Relaxed structures: Cs3TaS2Se2

Biaxial strain was applied to Cs3TaS2Se2 in the (001) plane. Positive strain is tensile. Indices refer to the conventional cell of the ordered crystal (Fmm2). The atoms and the rest of the lattice relaxed, so that the only stress is the imposed one.

Cs3TaS2Se2 (Fmm2), relaxed in HSE06:
{"group": "Fmm2", "cell": {"a": 10.773, "b": 13.393, "c": 8.893}, "sites": [["Cs", "4a", 0, 0, 0.9994], ["Cs", "8b", 0.25, 0.25, 0.1139], ["S", "8d", 0.1682, 0, 0.657], ["Se", "8c", 0, 0.1526, 0.3589], ["Ta", "4a", 0, 0, 0.5066]]}

Cs3TaS2Se2 (Fmm2), -2% biaxial strain in the (001) plane, relaxed in HSE06:
{"group": "Fmm2", "cell": {"a": 10.557, "b": 13.126, "c": 9.001}, "sites": [["Cs", "4a", 0, 0, 0.9962], ["Cs", "8b", 0.25, 0.25, 0.1151], ["S", "8d", 0.1707, 0, 0.6561], ["Se", "8c", 0, 0.1553, 0.3603], ["Ta", "4a", 0, 0, 0.5063]]}

Cs3TaS2Se2 (Fmm2), -2% biaxial strain in the (001) plane, relaxed in PBEsol:
{"group": "Fmm2", "cell": {"a": 10.254, "b": 12.944, "c": 8.799}, "sites": [["Cs", "4a", 0, 0, 0.9981], ["Cs", "8b", 0.25, 0.25, 0.1119], ["S", "8d", 0.1752, 0, 0.6608], ["Se", "8c", 0, 0.157, 0.3577], ["Ta", "4a", 0, 0, 0.5065]]}

Cs3TaS2Se2 (Fmm2), -2% biaxial strain in the (001) plane, relaxed in r2SCAN:
{"group": "Fmm2", "cell": {"a": 10.512, "b": 13.078, "c": 8.934}, "sites": [["Cs", "4a", 0, 0, 0.9993], ["Cs", "8b", 0.25, 0.25, 0.1115], ["S", "8d", 0.1716, 0, 0.6588], ["Se", "8c", 0, 0.1556, 0.3593], ["Ta", "4a", 0, 0, 0.5072]]}

Cs3TaS2Se2 (Fmm2), -1% biaxial strain in the (001) plane, relaxed in HSE06:
{"group": "Fmm2", "cell": {"a": 10.665, "b": 13.26, "c": 8.944}, "sites": [["Cs", "4a", 0, 0, 0.9979], ["Cs", "8b", 0.25, 0.25, 0.1145], ["S", "8d", 0.1695, 0, 0.6566], ["Se", "8c", 0, 0.1539, 0.3595], ["Ta", "4a", 0, 0, 0.5064]]}

Cs3TaS2Se2 (Fmm2), -1% biaxial strain in the (001) plane, relaxed in PBEsol:
{"group": "Fmm2", "cell": {"a": 10.359, "b": 13.076, "c": 8.745}, "sites": [["Cs", "4a", 0, 0, 0.9997], ["Cs", "8b", 0.25, 0.25, 0.1115], ["S", "8d", 0.1741, 0, 0.661], ["Se", "8c", 0, 0.1558, 0.3572], ["Ta", "4a", 0, 0, 0.5067]]}

Cs3TaS2Se2 (Fmm2), -1% biaxial strain in the (001) plane, relaxed in r2SCAN:
{"group": "Fmm2", "cell": {"a": 10.619, "b": 13.212, "c": 8.881}, "sites": [["Cs", "4a", 0, 0, 0.0007], ["Cs", "8b", 0.25, 0.25, 0.111], ["S", "8d", 0.1705, 0, 0.659], ["Se", "8c", 0, 0.1543, 0.3588], ["Ta", "4a", 0, 0, 0.5074]]}

Cs3TaS2Se2 (Fmm2), +1% biaxial strain in the (001) plane, relaxed in HSE06:
{"group": "Fmm2", "cell": {"a": 10.881, "b": 13.528, "c": 8.85}, "sites": [["Cs", "4a", 0, 0, 0.0004], ["Cs", "8b", 0.25, 0.25, 0.1136], ["S", "8d", 0.167, 0, 0.6573], ["Se", "8c", 0, 0.1513, 0.3583], ["Ta", "4a", 0, 0, 0.5067]]}

Cs3TaS2Se2 (Fmm2), +1% biaxial strain in the (001) plane, relaxed in PBEsol:
{"group": "Fmm2", "cell": {"a": 10.568, "b": 13.34, "c": 8.658}, "sites": [["Cs", "4a", 0, 0, 0.0018], ["Cs", "8b", 0.25, 0.25, 0.111], ["S", "8d", 0.1717, 0, 0.6612], ["Se", "8c", 0, 0.1534, 0.3563], ["Ta", "4a", 0, 0, 0.5068]]}

Cs3TaS2Se2 (Fmm2), +1% biaxial strain in the (001) plane, relaxed in r2SCAN:
{"group": "Fmm2", "cell": {"a": 10.834, "b": 13.479, "c": 8.795}, "sites": [["Cs", "4a", 0, 0, 0.0026], ["Cs", "8b", 0.25, 0.25, 0.1105], ["S", "8d", 0.1682, 0, 0.6593], ["Se", "8c", 0, 0.1519, 0.3579], ["Ta", "4a", 0, 0, 0.5076]]}

Cs3TaS2Se2 (Fmm2), +2% biaxial strain in the (001) plane, relaxed in HSE06:
{"group": "Fmm2", "cell": {"a": 10.988, "b": 13.662, "c": 8.814}, "sites": [["Cs", "4a", 0, 0, 0.999], ["Cs", "8b", 0.25, 0.25, 0.3863], ["S", "8d", 0.1656, 0, 0.3425], ["Se", "8c", 0, 0.1501, 0.6423], ["Ta", "4a", 0, 0, 0.4933]]}

Cs3TaS2Se2 (Fmm2), +2% biaxial strain in the (001) plane, relaxed in PBEsol:
{"group": "Fmm2", "cell": {"a": 10.673, "b": 13.472, "c": 8.622}, "sites": [["Cs", "4a", 0, 0, 0.9975], ["Cs", "8b", 0.25, 0.25, 0.389], ["S", "8d", 0.1704, 0, 0.3388], ["Se", "8c", 0, 0.1522, 0.6441], ["Ta", "4a", 0, 0, 0.4932]]}

Cs3TaS2Se2 (Fmm2), +2% biaxial strain in the (001) plane, relaxed in r2SCAN:
{"group": "Fmm2", "cell": {"a": 10.941, "b": 13.612, "c": 8.76}, "sites": [["Cs", "4a", 0, 0, 0.0032], ["Cs", "8b", 0.25, 0.25, 0.1104], ["S", "8d", 0.1669, 0, 0.6594], ["Se", "8c", 0, 0.1507, 0.3576], ["Ta", "4a", 0, 0, 0.5076]]}

Cs3TaS2Se2 (Fmm2), +2% biaxial strain in the (001) plane, other dimensions held, relaxed in HSE06:
{"group": "Fmm2", "cell": {"a": 10.988, "b": 13.662, "c": 8.894}, "sites": [["Cs", "4a", 0, 0, 0.9999], ["Cs", "8b", 0.25, 0.25, 0.3849], ["S", "8d", 0.1655, 0, 0.3439], ["Se", "8c", 0, 0.15, 0.6416], ["Ta", "4a", 0, 0, 0.4936]]}

Cs3TaS2Se2 (Fmm2), +2% biaxial strain in the (001) plane, other dimensions held, relaxed in PBEsol:
{"group": "Fmm2", "cell": {"a": 10.673, "b": 13.472, "c": 8.699}, "sites": [["Cs", "4a", 0, 0, 0.9985], ["Cs", "8b", 0.25, 0.25, 0.3877], ["S", "8d", 0.1703, 0, 0.34], ["Se", "8c", 0, 0.1521, 0.6435], ["Ta", "4a", 0, 0, 0.4935]]}

Cs3TaS2Se2 (Fmm2), +2% biaxial strain in the (001) plane, other dimensions held, relaxed in r2SCAN:
{"group": "Fmm2", "cell": {"a": 10.941, "b": 13.612, "c": 8.834}, "sites": [["Cs", "4a", 0, 0, 0.0023], ["Cs", "8b", 0.25, 0.25, 0.1117], ["S", "8d", 0.1668, 0, 0.6581], ["Se", "8c", 0, 0.1506, 0.3581], ["Ta", "4a", 0, 0, 0.5073]]}
